Relaxed crystal structures

NaDyTi2O6 (Imm2), relaxed in r2SCAN:
{"group": "Imm2", "cell": {"a": 5.416, "b": 7.554, "c": 5.385}, "sites": [["Na", "2a", 0, 0, 0], ["Dy", "2b", 0, 0.5, 0.0317], ["Ti", "4d", 0, 0.2468, 0.5156], ["O", "2a", 0, 0, 0.4243], ["O", "2b", 0, 0.5, 0.615], ["O", "8e", 0.2409, 0.3017, 0.2457]]}

Cd2HfTiO6 (R3), relaxed in r2SCAN:
{"group": "R3", "cell": {"a": 5.448, "c": 13.962}, "sites": [["Cd", "3a", 0, 0, 0.283], ["Cd", "3a", 0, 0, 0.7798], ["Hf", "3a", 0, 0, 0.0128], ["Ti", "3a", 0, 0, 0.5139], ["O", "9b", 0.0753, 0.3514, 0.087], ["O", "9b", 0.6702, 0.9328, 0.5833]]}

La2ZnTiO6 (R-3), relaxed in r2SCAN:
{"group": "R-3", "cell": {"a": 5.623, "c": 13.453}, "sites": [["La", "6c", 0, 0, 0.2497], ["Zn", "3a", 0, 0, 0], ["Ti", "3b", 0, 0, 0.5], ["O", "18f", 0.0981, 0.3469, 0.0849]]}

Lu2ZnTiO6 (R3), relaxed in r2SCAN:
{"group": "R3", "cell": {"a": 5.394, "c": 14.121}, "sites": [["Lu", "3a", 0, 0, 0.28], ["Lu", "3a", 0, 0, 0.7811], ["Zn", "3a", 0, 0, 0.0086], ["Ti", "3a", 0, 0, 0.4958], ["O", "9b", 0.0613, 0.3672, 0.0627], ["O", "9b", 0.6681, 0.9497, 0.5573]]}

Lu2CdTiO6 (R3), relaxed in r2SCAN:
{"group": "R3", "cell": {"a": 5.547, "c": 14.126}, "sites": [["Lu", "3a", 0, 0, 0.355], ["Lu", "3a", 0, 0, 0.6382], ["Cd", "3a", 0, 0, 0.8685], ["Ti", "3a", 0, 0, 0.1368], ["O", "9b", 0.2586, -0.0313, 0.2357], ["O", "9b", 0.6541, 0.9485, 0.7388]]}

Lu2ZnTiO6 (R3), relaxed in r2SCAN:
{"group": "R3", "cell": {"a": 5.377, "c": 14.392}, "sites": [["Lu", "3a", 0, 0, 0.638], ["Lu", "3a", 0, 0, 0.8537], ["Zn", "3a", 0, 0, 0.3517], ["Ti", "3a", 0, 0, 0.1409], ["O", "9b", 0.2749, -0.0116, 0.2387], ["O", "9b", 0.664, 0.9685, 0.7456]]}

Lu2CdTiO6 (R3), relaxed in r2SCAN:
{"group": "R3", "cell": {"a": 5.505, "c": 14.594}, "sites": [["Lu", "3a", 0, 0, 0.28], ["Lu", "3a", 0, 0, 0.7849], ["Cd", "3a", 0, 0, 0.0065], ["Ti", "3a", 0, 0, 0.4906], ["O", "9b", 0.0528, 0.3941, 0.06], ["O", "9b", 0.677, 0.9694, 0.55]]}

Lu2HgTiO6 (R3), relaxed in r2SCAN:
{"group": "R3", "cell": {"a": 5.544, "c": 15.031}, "sites": [["Lu", "3a", 0, 0, 0.28], ["Lu", "3a", 0, 0, 0.793], ["Hg", "3a", 0, 0, 0.0378], ["Ti", "3a", 0, 0, 0.4886], ["O", "9b", 0.0433, 0.4091, 0.0562], ["O", "9b", 0.6903, 0.9947, 0.5411]]}

Lu2CdTiO6 (Pm), relaxed in r2SCAN:
{"group": "Pm", "cell": {"a": 6.174, "b": 3.5, "c": 6.468, "beta": 109.05}, "sites": [["Lu", "1a", 0.5, 0, 0.49], ["Lu", "1b", -0.0215, 0.5, 0.4401], ["Cd", "1a", 0.0168, 0, -0.0286], ["Ti", "1b", 0.5135, 0.5, -0.0072], ["O", "1a", 0.3956, 0, 0.0022], ["O", "1b", 0.8152, 0.5, 0.042], ["O", "1a", 0.1331, 0, 0.3276], ["O", "1a", 0.8892, 0, 0.6254], ["O", "1b", 0.589, 0.5, 0.322], ["O", "1b", 0.4031, 0.5, 0.6783]]}

Lu2CdTiO6 (Cm), relaxed in r2SCAN:
{"group": "Cm", "cell": {"a": 12.491, "b": 3.514, "c": 6.109, "beta": 101.02}, "sites": [["Lu", "2a", 0.245, 0, 0.749], ["Lu", "2a", 0.7656, 0, 0.2529], ["Cd", "2a", 1.0053, 0, 0.9821], ["Ti", "2a", 0.5146, 0, 0.4898], ["O", "2a", 0.0341, 0, 0.626], ["O", "2a", 0.5028, 0, 0.2021], ["O", "2a", 0.1841, 0, 0.0738], ["O", "2a", 0.8309, 0, 0.9331], ["O", "2a", 0.6769, 0, 0.5376], ["O", "2a", 0.3566, 0, 0.4789]]}
